Relaxed crystal structures

Zn3BN3 (P63/m), relaxed in r2SCAN:
{"group": "P6_3/m", "cell": {"a": 7.638, "c": 3.37}, "sites": [["Zn", "6h", 0.3601, 0.0251, 0.25], ["B", "2c", "1/3", "2/3", 0.25], ["N", "6h", 0.1777, 0.7279, 0.25]]}

Zn3BN3 (P63/mmc), relaxed in r2SCAN:
{"group": "P6_3/mmc", "cell": {"a": 3.398, "c": 16.263}, "sites": [["Zn", "2b", 0, 0, 0.25], ["Zn", "4f", "1/3", "2/3", 0.1244], ["B", "2a", 0, 0, 0], ["N", "4e", 0, 0, 0.0824], ["N", "2c", "1/3", "2/3", 0.25]]}

Zn3BN3 (P21/c), relaxed in r2SCAN:
{"group": "P2_1/c", "cell": {"a": 3.447, "b": 9.413, "c": 9.433, "beta": 102.7}, "sites": [["Zn", "4e", 0.2113, 0.1186, 0.5244], ["Zn", "4e", 0.7624, 0.2975, 0.2856], ["Zn", "4e", 0.7953, 0.0788, 0.0633], ["B", "4e", 0.3791, 0.0988, 0.2469], ["N", "4e", 0.6143, 0.1037, 0.396], ["N", "4e", 0.1422, 0.2283, 0.1751], ["N", "4e", 0.3643, -0.0215, 0.1465]]}

Zn3BN3 (R3c), relaxed in r2SCAN:
{"group": "R3c", "cell": {"a": 9.211, "c": 6.343}, "sites": [["Zn", "18b", 0.1156, 0.8205, 0.808], ["B", "6a", 0, 0, 0.5701], ["N", "18b", 0.1443, 0.9714, 0.5729]]}

Zn3BN3 (P31c), relaxed in r2SCAN:
{"group": "P31c", "cell": {"a": 8.064, "c": 6.214}, "sites": [["Zn", "6c", 0.6381, 0.6177, 0.425], ["Zn", "6c", 0.2707, 0.3025, 0.6683], ["B", "2b", "1/3", "2/3", 0.653], ["B", "2a", 0, 0, 0.4358], ["N", "6c", 0.1209, 0.5439, 0.6564], ["N", "6c", 0.2093, 0.1239, 0.4346]]}

Zn3BN3 (Pnma), relaxed in r2SCAN:
{"group": "Pnma", "cell": {"a": 12.991, "b": 3.398, "c": 7.386}, "sites": [["Zn", "4c", 0.9197, 0.25, 0.559], ["Zn", "4c", 0.0655, 0.25, 0.095], ["Zn", "4c", 0.2606, 0.25, 0.4506], ["B", "4c", 0.0961, 0.25, 0.7503], ["N", "4c", 0.1212, 0.25, 0.5566], ["N", "4c", 0.1723, 0.25, 0.8979], ["N", "4c", 0.9847, 0.25, 0.8015]]}

Zn3BN3 (I-43m), relaxed in r2SCAN:
{"group": "I-43m", "cell": {"a": 8.635}, "sites": [["Zn", "12d", 0.25, 0.5, 0], ["Zn", "12e", 0.2526, 0, 0], ["B", "8c", 0.2131, 0.2131, 0.2131], ["N", "24g", 0.1398, 0.1398, 0.348]]}

Zn3BN3 (R3m), relaxed in r2SCAN:
{"group": "R3m", "cell": {"a": 8.675, "c": 3.317}, "sites": [["Zn", "9b", 0.1612, 0.8388, 0], ["B", "3a", 0, 0, 0.8191], ["N", "9b", 0.2351, 0.7649, 0.503]]}

Zn3BN3 (R32), relaxed in r2SCAN:
{"group": "R32", "cell": {"a": 9.514, "c": 3.099}, "sites": [["Zn", "9d", 0.4861, 0, 0], ["B", "3a", 0, 0, 0], ["N", "9d", 0.153, 0, 0]]}

Zn3BN3 (P-6), relaxed in r2SCAN:
{"group": "P-6", "cell": {"a": 9.827, "c": 3.235}, "sites": [["Zn", "3j", 0.3828, 0.2653, 0], ["Zn", "3j", 0.4375, 1.0039, 0], ["Zn", "3k", 0.1428, 0.7486, 0.5], ["B", "3j", 0.108, 0.9416, 0], ["N", "3j", 0.2157, 0.8744, 0], ["N", "3j", 0.1668, 0.107, 0], ["N", "3k", 0.4674, 0.4195, 0.5]]}

Zn3BN3 (R-3), relaxed in r2SCAN:
{"group": "R-3", "cell": {"a": 13.74, "c": 9.177}, "sites": [["Zn", "18f", 0.3383, 0.0077, 0.7526], ["Zn", "18f", 0.108, 0.9057, 0.9184], ["Zn", "18f", 0.1117, 0.9135, 0.5844], ["B", "18f", 0.2102, 0.1162, 0.751], ["N", "18f", 0.1928, 0.0006, 0.7552], ["N", "18f", 0.1685, 0.9585, 0.3874], ["N", "18f", 0.1773, 0.9551, 0.1103]]}

Zn3BN3 (P213), relaxed in r2SCAN:
{"group": "P2_13", "cell": {"a": 6.782}, "sites": [["Zn", "4a", 0.0221, 0.0221, 0.0221], ["Zn", "4a", 0.5408, 0.5408, 0.5408], ["Zn", "4a", 0.803, 0.803, 0.803], ["B", "4a", 0.2845, 0.2845, 0.2845], ["N", "12b", 0.1517, 0.4552, 0.2553]]}

Zn3BN3 (P3), relaxed in r2SCAN:
{"group": "P3", "cell": {"a": 8.175, "c": 5.86}, "sites": [["Zn", "3d", 0.3192, 0.2976, 0.675], ["Zn", "3d", 0.3103, 0.2788, 0.1833], ["Zn", "3d", 0.6291, 0.6612, 0.9185], ["Zn", "1a", 0, 0, 0.4557], ["Zn", "1b", "1/3", "2/3", 0.5864], ["Zn", "1c", "2/3", "1/3", 0.1737], ["B", "3d", 0.6348, 0.6024, 0.4211], ["B", "1a", 0, 0, 0.9309], ["N", "3d", 0.5044, 0.5612, 0.6182], ["N", "3d", 0.5602, 0.5051, 0.1964], ["N", "3d", 0.8372, 0.7281, 0.4415], ["N", "3d", 0.14, 0.2033, 0.9289]]}

Zn3BN3 (P63/m), relaxed in r2SCAN:
{"group": "P6_3/m", "cell": {"a": 7.901, "c": 9.21}, "sites": [["Zn", "2c", "2/3", "1/3", 0.75], ["Zn", "4f", "2/3", "1/3", 0.3929], ["Zn", "12i", 0.3133, 0.0119, 0.5825], ["B", "6h", 0.3076, 0.3219, 0.75], ["N", "6h", 0.3819, 0.1845, 0.75], ["N", "12i", 0.3919, 0.1218, 0.3885]]}

Zn3BN3 (P-6), relaxed in r2SCAN:
{"group": "P-6", "cell": {"a": 7.91, "c": 6.124}, "sites": [["Zn", "2i", "2/3", "1/3", 0.2156], ["Zn", "1c", "1/3", "2/3", 0], ["Zn", "3k", 0.3558, -0.0038, 0.5], ["Zn", "6l", 0.0241, 0.7053, 0.2432], ["B", "3j", 0.3244, 0.0275, 0], ["B", "1d", "1/3", "2/3", 0.5], ["N", "6l", 0.3872, 0.1336, 0.2137], ["N", "3j", 0.1999, 0.8177, 0], ["N", "3k", 0.1522, 0.6761, 0.5]]}

Zn3BN3 (P63/m), relaxed in r2SCAN:
{"group": "P6_3/m", "cell": {"a": 7.86, "c": 15.637}, "sites": [["Zn", "2c", "1/3", "2/3", 0.25], ["Zn", "4f", "2/3", "1/3", 0.3347], ["Zn", "12i", 0.032, 0.7069, 0.3495], ["Zn", "12i", 0.3539, 0.0041, 0.4424], ["B", "6h", 0.3217, 0.0302, 0.25], ["B", "4f", "1/3", "2/3", 0.455], ["N", "6h", 0.1997, 0.818, 0.25], ["N", "12i", 0.3847, 0.1381, 0.3327], ["N", "12i", 0.1711, 0.7111, 0.455]]}
